Relaxed structures from a DFT study of these cases:
- Hf on Ga's site near the interface of amorphous HfO2 on amorphous InGa3Zn2O8
- Hf on Ga's site with added H near the interface of amorphous HfO2 on amorphous InGa3Zn2O8

They can include metastable forms and reference structures, such as a clean host or a free molecule. Learned potentials proposed many of the starting structures, and made any amorphous part.

A periodic cell (Ga29Hf41In10O160Zn20, charge +1), relaxed in r2SCAN:
260
Lattice="11 0 0 0 11 0 0 0 25.96" pbc="T T T"
Ga 0.909 4.824 0.181
O 0.663 1.286 0.319
Ga 1.867 9.309 0.522
O 4.343 10.944 0.649
O 4.57 5.72 0.709
O 0.624 7.976 0.79
O 10.317 5.791 0.935
O 3.506 8.424 0.899
Zn 4.817 1.85 0.963
In 9.777 2.402 1.076
O 7.718 9.925 1.327
Zn 7.321 0.815 1.734
O 1.883 5.459 1.669
O 7.223 5.819 1.717
Zn 7.124 7.924 1.777
In 9.814 9.781 1.809
O 1.068 10.314 1.893
Ga 1.433 1.24 2.081
O 3.19 1.97 2.138
O 6.262 2.558 2.131
Zn 5.777 4.516 2.095
Ga 4.555 9.729 2.087
O 0.623 2.975 2.342
Ga 0.555 6.718 2.264
O 9.083 7.729 2.3
In 3.52 6.718 2.439
O 9.363 0.818 2.459
O 8.932 3.67 2.543
Ga 8.942 5.552 2.528
Zn 2.671 3.788 2.64
O 5.28 8.028 2.85
O 5.815 0.007 3.01
O 1.754 7.801 3.152
O 4.282 4.843 3.336
O 3.376 10.118 3.449
O 10.642 5.718 3.542
Zn 7.61 2.807 3.627
Zn 4.099 0.971 3.653
Ga 1.54 9.613 3.695
Ga 0.219 3.992 3.882
O 10.341 9.575 3.941
O 1.2 0.673 4.017
O 8.227 5.996 4.297
In 10.105 0.691 4.487
O 1.97 4.134 4.521
In 9.09 7.907 4.459
Ga 6.799 10.623 4.498
Ga 5.52 7.826 4.695
O 7.153 8.849 4.682
O 3.514 6.814 4.858
O 8.065 0.942 4.983
O 10.319 2.807 4.974
O 6.597 3.543 5.027
Ga 3.511 4.963 5.117
O 3.762 1.836 5.275
Ga 7.262 5.127 5.566
O 1.645 9.282 5.566
O 5.943 6.383 5.723
In 1.935 1.134 5.934
O 5.969 0.184 6.037
Zn 5.138 2.808 6.146
Ga 2.78 7.971 6.059
O 4.585 8.677 6.276
O 9.791 7.797 6.413
O 10.774 0.196 6.543
Ga 10.549 3.204 6.742
Zn 0.059 9.213 6.704
Ga 7.525 1.095 6.845
O 4.087 4.42 6.799
O 10.887 4.995 6.758
Ga 4.727 10.374 7.046
O 8.13 5.04 7.224
O 1.134 2.455 7.336
Ga 9.527 6.231 7.307
Zn 5.574 7.204 7.377
O 3.031 10.967 7.351
O 9.195 2.241 7.615
O 6.386 2.348 7.567
O 2.058 7.386 7.653
O 8.306 10.643 7.876
Zn 1.094 5.678 8.054
Ga 9.969 0.54 8.231
O 7.154 7.69 8.349
Ga 4.328 4.59 8.683
O 0.515 9.803 8.657
O 5.596 10.456 8.666
In 7.789 3.559 8.835
Ga 7.193 9.451 8.805
Zn 2.053 2.377 8.944
O 10.35 6.312 8.947
O 4.499 6.602 8.855
Ga 2.318 10.263 8.878
O 3.946 2.806 9.25
Zn 5.591 1.521 9.279
O 6.08 4.642 9.44
O 2.45 5.322 9.437
Ga 2.819 7.326 9.409
O 3.499 9.081 9.647
O 7.463 1.707 9.791
O 2.264 0.647 10.032
O 10.081 0.674 10.078
In 6.266 6.648 10.125
Ga 10.985 9.097 10.27
O 9.335 8.386 10.411
O 8.999 4.201 10.585
O 1.291 7.723 10.58
O 6.554 8.996 10.596
O 1.301 2.91 10.681
Hf 9.8 6.321 10.844
Ga 4.855 9.915 10.757
O 5.081 0.73 11.047
Ga 8.419 0.903 11.066
Ga 1.986 4.611 11.1
Zn 0.831 0.602 11.299
In 3.49 1.967 11.38
O 7.903 6.52 11.381
O 0.317 5.162 11.558
In 10.449 3.177 11.84
O 3.541 4.012 11.834
O 5.011 6.707 11.83
Ga 8.026 8.596 11.808
O 0.398 9.747 11.999
O 8.365 10.407 12.14
Zn 7.834 4.051 12.233
O 4.36 9.401 12.447
O 7.922 1.977 12.521
Ga 1.19 8.056 12.533
Ga 4.723 5.127 12.632
O 10.718 1.333 12.707
O 10.483 7.19 12.77
O 2.478 0.976 12.931
O 6.17 4.09 13.043
O 2.175 6.448 12.963
Zn 5.565 8.075 13.19
Zn 9.953 10.604 13.306
O 1.053 3.613 13.429
O 9.444 4.417 13.456
O 7.482 8.127 13.494
Hf 0.337 5.49 13.739
Zn 3.226 10.26 13.655
Hf 7.004 1.128 14.121
O 1.895 8.655 14.228
Hf 1.194 1.825 14.278
O 4.348 5.295 14.484
Zn 8.356 6.885 14.667
O 5.18 2.026 14.809
Hf 3.129 6.95 14.793
O 8.511 10.989 14.791
O 4.852 8.02 15.006
Hf 5.825 3.984 15.116
O 0.276 10.966 15.102
O 7.657 2.635 15.247
O 10.385 2.393 15.272
O 1.624 5.664 15.345
O 5.907 10.644 15.258
O 10.086 5.904 15.429
O 7.333 5.303 15.495
O 2.987 10.698 15.521
O 2.383 2.474 15.718
Hf 9.169 4.054 15.685
Hf 9.646 0.799 16.159
Hf 1.346 9.545 16.235
Hf 4.511 0.77 16.306
O 7.853 7.82 16.315
Hf 6.121 8.917 16.41
O 2.533 7.726 16.651
O 10.855 8.074 16.712
O 0.045 4.051 17.038
Hf 0.67 6.228 17.038
O 5.461 4.1 17.075
Hf 1.894 3.133 17.476
O 10.259 10.383 17.505
O 6.01 1.29 17.642
O 8.481 4.384 17.568
O 5.417 7.336 17.615
O 4.802 9.916 17.686
Hf 6.85 5.779 17.752
Hf 9.097 8.529 17.808
O 9.367 1.829 17.899
O 7.496 9.835 17.871
O 2.148 10.09 17.945
O 3.543 1.937 17.993
O 2.252 5.057 18.011
Hf 3.602 8.202 18.426
O 0.965 1.69 18.531
Hf 5.372 2.94 18.801
Hf 9.997 3.673 18.839
O 8.221 6.908 18.754
O 10.733 5.804 18.857
O 1.626 7.63 19.063
Hf 6.537 0.097 19.288
Hf 10.18 0.468 19.258
Hf 2.751 0.476 19.388
O 6.086 4.912 19.39
O 10.112 8.494 19.59
O 3.815 6.582 19.716
O 7.003 2.184 19.816
Hf 1.787 5.736 19.936
O 4.726 0.966 20.026
O 0.823 3.891 20.128
O 3.379 9.513 20.089
O 8.831 4.553 20.184
O 8.456 10.872 20.159
O 0.838 10.823 20.254
O 4.263 3.48 20.419
Hf 9.469 6.502 20.446
O 9.905 2.147 20.451
Hf 0.92 8.813 20.603
O 6.227 9.788 20.93
O 2.428 1.668 21.099
Hf 4.771 5.375 21.141
O 0.404 6.789 21.293
Hf 7.694 3.295 21.353
O 8.118 7.702 21.357
Hf 0.617 2.366 21.496
O 2.671 5.576 21.742
Hf 8.167 9.647 21.836
Hf 4.444 9.06 21.859
Hf 4.279 2.038 22.002
O 6.658 4.912 21.967
O 5.36 7.199 22.022
O 10.326 9.482 21.974
O 2.34 8.428 22.121
O 9.14 5.635 22.417
O 6.29 2.147 22.505
O 4.271 10.975 22.511
O 4.287 3.985 22.89
Hf 7.277 6.668 22.947
O 8.754 2.807 22.991
O 0.512 3.521 23.084
Hf 1.683 6.758 23.089
O 0.484 0.951 23.182
O 7.271 8.704 23.508
O 8.735 10.767 23.52
Hf 10.736 10.174 23.784
Hf 9.67 4.411 23.92
O 3.211 1.714 24.009
O 0.365 8.2 23.965
O 4.335 8.922 24.003
Hf 7.155 2.175 24.423
O 3.156 6.356 24.394
O 0.356 5.783 24.506
O 5.851 5.947 24.454
Hf 3.965 10.857 24.545
Hf 1.304 2.185 24.63
O 6.109 0.294 24.672
O 8.56 6.478 24.698
Hf 4.19 4.467 24.783
O 1.958 10.26 24.923
O 8.069 3.891 25.118
Hf 7.54 9.957 25.165
Hf 4.69 7.444 25.345
O 5.461 2.979 25.393
Hf 10.239 7.344 25.402
O 10.721 3.468 25.506
O 2.371 3.815 25.452
O 9.657 9.396 25.532
Zn 7.228 5.465 25.816
O 8.247 1.225 25.887
O 6.356 8.348 25.952

A periodic cell (Ga29Hf41In10O160Zn20, charge +1), relaxed in r2SCAN:
260
Lattice="11 0 0 0 11 0 0 0 25.96" pbc="T T T"
O 6.268 8.402 0.001
Ga 0.876 4.845 0.151
O 0.635 1.303 0.34
Ga 1.825 9.326 0.501
O 4.301 10.94 0.644
O 4.53 5.723 0.699
O 0.54 8.031 0.82
Zn 4.779 1.847 0.913
O 10.287 5.808 0.925
O 3.447 8.417 0.889
In 9.778 2.382 1.062
O 7.706 9.927 1.317
Zn 7.295 0.808 1.712
O 1.847 5.462 1.652
O 7.192 5.811 1.682
Zn 7.084 7.915 1.739
In 9.802 9.776 1.788
O 1.06 10.327 1.89
Zn 5.715 4.526 1.992
Ga 1.427 1.237 2.093
O 3.179 1.972 2.131
O 6.218 2.558 2.074
Ga 4.52 9.706 2.062
Ga 0.531 6.723 2.255
O 9.032 7.722 2.273
O 0.615 2.964 2.374
In 3.487 6.701 2.423
O 9.333 0.818 2.463
O 8.928 3.678 2.486
Ga 8.929 5.557 2.469
Zn 2.642 3.788 2.635
O 5.24 8.002 2.833
O 5.8 10.989 2.994
O 1.739 7.779 3.162
O 4.279 4.823 3.319
O 3.361 10.089 3.445
Zn 7.555 2.873 3.494
O 10.624 5.718 3.535
Zn 4.079 0.951 3.619
Ga 1.518 9.59 3.678
Ga 0.219 3.999 3.896
O 10.347 9.549 3.917
O 1.2 0.648 4.022
O 8.206 5.959 4.244
In 9.059 7.886 4.408
In 10.111 0.706 4.466
O 1.974 4.152 4.529
Ga 6.765 10.547 4.471
Ga 5.471 7.749 4.674
O 7.105 8.773 4.677
O 3.505 6.776 4.868
O 8.092 0.756 5.04
O 10.301 2.829 4.998
O 6.634 3.423 5.012
Ga 3.552 4.914 5.117
O 3.762 1.728 5.287
Ga 7.245 5.052 5.475
O 1.663 9.269 5.58
O 5.928 6.296 5.682
O 5.929 0.081 6.04
In 1.988 0.906 5.964
Zn 5.194 2.642 6.103
Ga 2.771 7.923 6.083
O 4.6 8.559 6.326
O 9.778 7.759 6.351
O 10.792 0.159 6.497
Zn 0.025 9.181 6.658
Ga 7.503 0.874 6.827
Ga 10.705 3.158 6.75
O 4.231 4.302 6.752
O 10.929 4.962 6.896
O 8.105 5.006 7.134
Ga 4.783 10.218 7.133
Ga 9.501 6.193 7.235
O 1.272 2.366 7.277
Zn 5.69 7.134 7.353
O 3.078 10.797 7.435
O 6.502 2.232 7.566
O 9.4 2.222 7.735
O 2.086 7.347 7.697
O 8.348 10.626 7.97
Ga 10.049 0.472 8.224
Zn 0.96 5.748 8.298
O 7.182 7.597 8.415
Ga 4.573 4.42 8.604
In 7.97 3.518 8.687
O 0.416 9.864 8.66
O 5.711 10.313 8.707
O 4.594 6.352 8.789
Zn 2.058 2.409 8.949
O 10.146 6.406 8.924
Ga 2.248 10.158 8.938
Ga 7.415 9.315 9.022
Zn 5.656 1.367 9.208
O 4.008 2.743 9.177
Ga 2.996 7.152 9.357
O 6.232 4.496 9.562
O 3.382 8.923 9.746
O 2.213 5.515 9.755
O 2.232 0.604 10.023
O 7.381 1.908 10.025
O 10.009 0.518 10.157
In 6.364 6.579 10.17
O 8.978 8.848 10.293
Ga 10.698 9.457 10.361
O 8.854 4.241 10.548
O 1.26 2.884 10.656
O 0.616 7.815 10.71
O 6.438 8.905 10.691
Ga 4.804 9.83 10.782
Hf 9.874 6.51 10.859
O 5.075 0.651 10.958
Ga 8.375 0.855 11.12
Zn 0.798 0.909 11.292
In 3.54 1.947 11.281
Zn 7.107 3.526 11.406
Ga 1.81 4.527 11.378
O 7.999 6.74 11.428
O 3.558 3.992 11.701
O 0.072 5.136 11.674
O 4.963 6.733 11.729
Ga 7.884 8.674 11.94
In 9.956 3.277 12.078
O 0.321 9.931 12.096
O 8.116 10.535 12.37
Ga 4.648 5.159 12.526
O 4.276 9.363 12.461
O 8.065 2.076 12.55
Ga 1 8.156 12.582
O 10.76 1.515 12.827
O 2.601 0.992 12.884
O 6.171 4.198 12.885
O 2.059 6.546 12.944
O 10.336 7.271 13.002
Zn 5.483 8.042 13.2
O 1.321 3.796 13.333
Zn 10.121 10.661 13.434
O 7.369 8.154 13.615
Zn 3.247 10.277 13.702
O 9.63 4.348 13.81
Hf 0.28 5.573 13.847
Hf 7.311 0.931 14.202
Hf 1.409 2.005 14.159
O 1.85 8.718 14.245
O 4.318 5.383 14.376
O 5.597 2.139 14.715
Zn 8.419 6.931 14.686
Hf 3.071 7.025 14.782
O 8.815 10.774 14.888
Hf 5.815 4.152 14.975
O 4.785 8.072 15.018
O 0.497 0.097 15.088
O 5.995 10.712 15.274
O 8.302 2.25 15.389
O 7.435 5.21 15.425
O 1.637 5.677 15.419
O 2.837 2.462 15.539
O 0.035 2.546 15.617
O 10.098 6.02 15.581
O 3.183 10.673 15.577
Hf 9.277 4.08 15.853
Hf 9.856 0.97 16.149
Hf 4.517 1.071 16.138
Hf 1.381 9.621 16.224
O 7.766 7.744 16.375
Hf 6.09 8.957 16.443
O 2.534 7.764 16.657
O 10.877 8.189 16.714
O 5.487 4.112 16.953
Hf 0.685 6.348 17.12
Hf 1.795 3.147 17.19
O 10.981 4.256 17.169
O 10.24 10.481 17.488
O 5.922 1.334 17.584
O 5.359 7.323 17.575
O 8.435 4.442 17.66
Hf 6.865 5.843 17.742
Hf 9.087 8.584 17.777
O 7.509 9.876 17.814
O 9.443 1.94 17.912
O 3.496 2.046 17.915
O 4.917 9.855 17.92
O 2.155 10.146 17.942
O 2.218 4.947 18.057
Hf 3.603 8.223 18.445
O 1.013 1.823 18.462
Hf 5.309 3.01 18.739
O 8.213 6.974 18.782
Hf 10.008 3.753 18.943
O 10.724 5.888 18.936
O 1.592 7.622 19.015
Hf 6.392 0.065 19.202
Hf 10.057 0.493 19.26
Hf 2.682 0.597 19.315
O 6.024 4.972 19.341
O 10.101 8.587 19.555
O 3.782 6.626 19.728
O 6.916 2.224 19.76
Hf 1.754 5.727 19.948
O 4.638 1.003 19.983
O 3.229 9.54 20.115
O 8.341 10.9 20.122
O 0.763 10.924 20.211
O 0.708 3.963 20.289
O 8.803 4.621 20.264
O 4.248 3.518 20.407
O 9.845 2.165 20.459
Hf 9.45 6.582 20.48
Hf 0.939 8.885 20.552
O 6.139 9.809 20.899
O 2.382 1.716 21.096
Hf 4.747 5.41 21.132
Hf 7.617 3.302 21.305
O 0.392 6.878 21.292
O 8.064 7.762 21.358
Hf 0.559 2.337 21.517
O 2.643 5.621 21.75
Hf 4.374 9.094 21.844
Hf 8.081 9.703 21.812
O 6.635 4.952 21.948
O 10.274 9.537 21.939
Hf 4.237 2.065 21.968
O 5.309 7.234 22.021
O 2.282 8.491 22.149
O 4.238 0.007 22.503
O 6.251 2.163 22.491
O 9.128 5.747 22.488
O 8.726 2.821 22.929
O 4.253 4.004 22.869
Hf 7.229 6.721 22.952
O 0.491 3.506 23.11
Hf 1.634 6.809 23.076
O 0.444 0.96 23.198
O 7.172 8.764 23.486
O 8.67 10.803 23.503
Hf 10.67 10.188 23.755
Hf 9.671 4.389 23.861
O 3.184 1.74 24.011
O 0.315 8.23 23.966
O 4.276 8.944 23.992
Hf 7.131 2.201 24.397
O 5.793 5.973 24.44
O 3.096 6.37 24.401
O 0.308 5.807 24.495
Hf 3.932 10.88 24.532
Hf 1.283 2.186 24.641
O 6.071 0.332 24.685
O 8.447 6.645 24.749
Hf 4.147 4.484 24.756
O 1.926 10.295 24.919
O 8.041 3.942 25.037
Hf 7.495 9.972 25.152
Hf 4.63 7.466 25.321
O 5.438 3.012 25.374
O 2.338 3.826 25.449
Hf 10.187 7.365 25.392
O 10.686 3.485 25.503
O 9.611 9.432 25.51
Zn 7.197 5.488 25.776
O 8.221 1.266 25.879

A periodic cell (Ga29Hf41In10O160Zn20, net moment 1 μB), relaxed in r2SCAN:
260
Lattice="11 0 0 0 11 0 0 0 25.96" pbc="T T T"
Ga 0.91 4.819 0.182
O 0.67 1.283 0.309
Ga 1.874 9.297 0.513
O 4.345 10.94 0.636
O 4.567 5.719 0.689
O 0.659 7.937 0.762
O 10.316 5.778 0.93
O 3.517 8.42 0.89
Zn 4.82 1.845 0.97
In 9.774 2.403 1.078
O 7.713 9.923 1.319
Zn 7.324 0.811 1.738
O 1.886 5.447 1.668
O 7.218 5.809 1.717
Zn 7.121 7.918 1.779
In 9.811 9.779 1.804
O 1.06 10.299 1.87
Ga 1.428 1.23 2.079
O 3.187 1.964 2.13
O 6.269 2.541 2.13
Zn 5.803 4.494 2.146
Ga 4.557 9.724 2.082
O 0.613 2.967 2.34
Ga 0.553 6.703 2.263
O 9.087 7.722 2.277
O 9.361 0.811 2.45
In 3.522 6.71 2.442
O 8.915 3.657 2.546
Ga 8.935 5.535 2.534
Zn 2.67 3.779 2.641
O 5.282 8.018 2.847
O 5.805 10.996 3.006
O 1.748 7.792 3.146
O 4.28 4.837 3.333
O 3.363 10.11 3.428
O 10.636 5.703 3.539
Zn 4.086 0.961 3.653
Zn 7.625 2.758 3.658
Ga 1.529 9.603 3.684
Ga 0.217 3.976 3.896
O 10.352 9.561 3.921
O 1.197 0.661 3.997
O 8.212 5.996 4.291
In 9.089 7.906 4.446
In 10.101 0.674 4.482
O 1.971 4.123 4.513
Ga 6.79 10.624 4.5
Ga 5.529 7.826 4.699
O 7.157 8.849 4.672
O 3.497 6.801 4.859
O 8.049 0.964 4.965
O 10.31 2.786 4.977
O 6.559 3.55 5
Ga 3.507 4.952 5.125
O 3.757 1.8 5.287
Ga 7.244 5.119 5.56
O 1.659 9.293 5.563
O 5.927 6.375 5.73
In 1.931 1.069 5.942
O 5.975 0.17 6.053
Zn 5.126 2.797 6.147
Ga 2.774 7.962 6.064
O 4.579 8.669 6.276
O 9.801 7.776 6.391
O 10.764 0.163 6.516
O 10.891 4.953 6.713
Zn 0.082 9.174 6.718
Ga 7.529 1.097 6.848
Ga 10.566 3.155 6.753
O 4.069 4.403 6.816
Ga 4.725 10.362 7.055
O 8.129 5.015 7.207
O 1.157 2.42 7.341
Ga 9.538 6.193 7.253
Zn 5.496 7.166 7.389
O 3.038 10.958 7.393
O 9.217 2.2 7.648
O 6.388 2.354 7.57
O 2.034 7.368 7.652
O 8.286 10.607 7.848
Zn 1.109 5.631 7.994
Ga 9.961 0.474 8.21
O 7.101 7.665 8.339
O 0.538 9.806 8.639
Ga 4.301 4.577 8.704
O 5.576 10.434 8.694
Ga 7.182 9.422 8.798
In 7.796 3.577 8.857
O 10.36 6.312 8.889
O 4.427 6.577 8.885
Ga 2.327 10.243 8.918
Zn 2.047 2.318 8.973
Zn 5.619 1.49 9.263
O 3.94 2.785 9.305
O 6.061 4.64 9.457
O 2.382 5.274 9.453
Ga 2.714 7.304 9.45
O 3.47 9.035 9.704
O 7.502 1.685 9.759
O 10.038 0.37 10.095
O 2.341 0.629 10.095
In 6.234 6.656 10.112
Ga 10.853 9.356 10.309
O 9.295 8.435 10.437
O 1.041 2.827 10.624
O 8.982 4.278 10.573
O 1.14 7.774 10.581
O 6.533 8.943 10.603
Hf 9.884 6.396 10.781
Ga 4.853 9.882 10.768
Ga 1.848 4.443 11.043
O 5.205 0.689 11.09
Ga 8.379 0.858 11.062
Zn 0.893 0.744 11.346
In 3.631 1.929 11.417
O 7.932 6.506 11.359
O 0.285 5.184 11.585
O 5.019 6.67 11.846
Ga 7.995 8.594 11.83
O 3.421 3.962 11.86
In 10.2 3.183 11.97
O 0.386 9.82 12.065
Zn 7.765 4.606 12.198
O 8.244 10.419 12.21
O 8.073 2.014 12.502
Ga 1.151 8.111 12.525
O 4.343 9.393 12.463
Ga 4.634 5.091 12.612
O 10.728 1.34 12.75
O 10.457 7.237 12.806
O 2.51 1.023 12.95
O 6.148 4.088 12.98
O 2.156 6.523 12.986
Zn 5.544 8.051 13.195
Zn 9.928 10.628 13.279
O 0.97 3.646 13.427
O 9.364 4.534 13.492
O 7.462 8.078 13.498
Hf 0.344 5.547 13.734
Zn 3.22 10.276 13.666
Hf 7.073 1.153 14.053
Hf 1.198 1.874 14.28
O 1.888 8.701 14.252
O 4.337 5.297 14.472
O 5.216 2.025 14.749
Zn 8.414 6.902 14.674
O 8.569 0.019 14.785
Hf 3.129 6.973 14.79
O 4.856 8.034 15.018
Hf 5.84 3.991 15.082
O 0.348 0.047 15.186
O 7.666 2.662 15.211
O 10.374 2.434 15.268
O 1.637 5.681 15.346
O 5.978 10.659 15.254
O 7.324 5.326 15.493
O 10.11 5.93 15.461
O 3.045 10.713 15.543
O 2.394 2.543 15.701
Hf 9.17 4.083 15.682
Hf 9.685 0.823 16.17
Hf 1.378 9.565 16.234
Hf 4.582 0.782 16.278
O 7.885 7.851 16.301
Hf 6.145 8.925 16.404
O 2.553 7.729 16.659
O 10.882 8.101 16.719
O 0.066 4.061 17.047
O 5.473 4.079 17.046
Hf 0.692 6.248 17.041
Hf 1.917 3.148 17.476
O 10.246 10.393 17.529
O 6.046 1.296 17.641
O 8.487 4.391 17.562
O 5.437 7.34 17.612
Hf 6.855 5.78 17.742
O 4.833 9.924 17.687
Hf 9.113 8.538 17.812
O 9.385 1.845 17.911
O 7.505 9.828 17.889
O 3.566 1.938 17.973
O 2.274 5.07 18.014
O 2.176 10.081 17.955
Hf 3.622 8.212 18.426
O 0.989 1.688 18.523
O 8.23 6.908 18.742
Hf 5.385 2.941 18.793
Hf 10.013 3.684 18.835
O 10.746 5.814 18.855
O 1.64 7.636 19.064
Hf 6.549 0.095 19.291
Hf 10.191 0.478 19.269
Hf 2.768 0.484 19.374
O 6.083 4.913 19.37
O 10.121 8.49 19.597
O 3.828 6.591 19.719
O 7.015 2.189 19.817
Hf 1.798 5.743 19.935
O 4.739 0.97 20.017
O 0.837 3.895 20.119
O 3.398 9.518 20.091
O 8.834 4.557 20.172
O 0.853 10.826 20.249
O 8.468 10.88 20.167
O 4.274 3.481 20.413
Hf 9.477 6.503 20.441
O 9.917 2.16 20.459
Hf 0.932 8.817 20.603
O 6.24 9.79 20.936
O 2.441 1.672 21.091
Hf 4.777 5.374 21.14
O 0.412 6.789 21.29
Hf 7.712 3.294 21.353
O 8.127 7.7 21.352
Hf 0.633 2.374 21.497
O 2.679 5.575 21.739
Hf 8.182 9.644 21.838
Hf 4.455 9.06 21.859
Hf 4.289 2.041 22.001
O 6.667 4.91 21.952
O 5.372 7.198 22.019
O 10.341 9.488 21.971
O 2.346 8.427 22.12
O 9.146 5.626 22.407
O 6.301 2.146 22.497
O 4.278 10.976 22.504
O 4.295 3.986 22.887
Hf 7.287 6.663 22.944
O 8.76 2.808 22.997
O 0.519 3.527 23.08
Hf 1.684 6.754 23.089
O 0.491 0.953 23.174
O 7.292 8.696 23.507
O 8.749 10.762 23.519
Hf 10.751 10.171 23.787
Hf 9.667 4.416 23.929
O 3.213 1.711 24
O 0.359 8.191 23.956
O 4.344 8.921 23.998
Hf 7.157 2.169 24.423
O 5.861 5.941 24.443
O 3.164 6.357 24.38
O 0.359 5.778 24.503
Hf 3.966 10.854 24.541
Hf 1.308 2.186 24.627
O 6.113 0.286 24.656
O 8.57 6.449 24.69
Hf 4.197 4.466 24.789
O 1.956 10.246 24.907
O 8.071 3.88 25.127
Hf 7.547 9.958 25.165
Hf 4.698 7.439 25.345
O 5.462 2.969 25.384
O 2.373 3.816 25.443
Hf 10.241 7.34 25.406
O 10.723 3.462 25.501
O 9.667 9.388 25.529
Zn 7.221 5.453 25.82
O 8.251 1.21 25.874
O 6.371 8.335 25.939
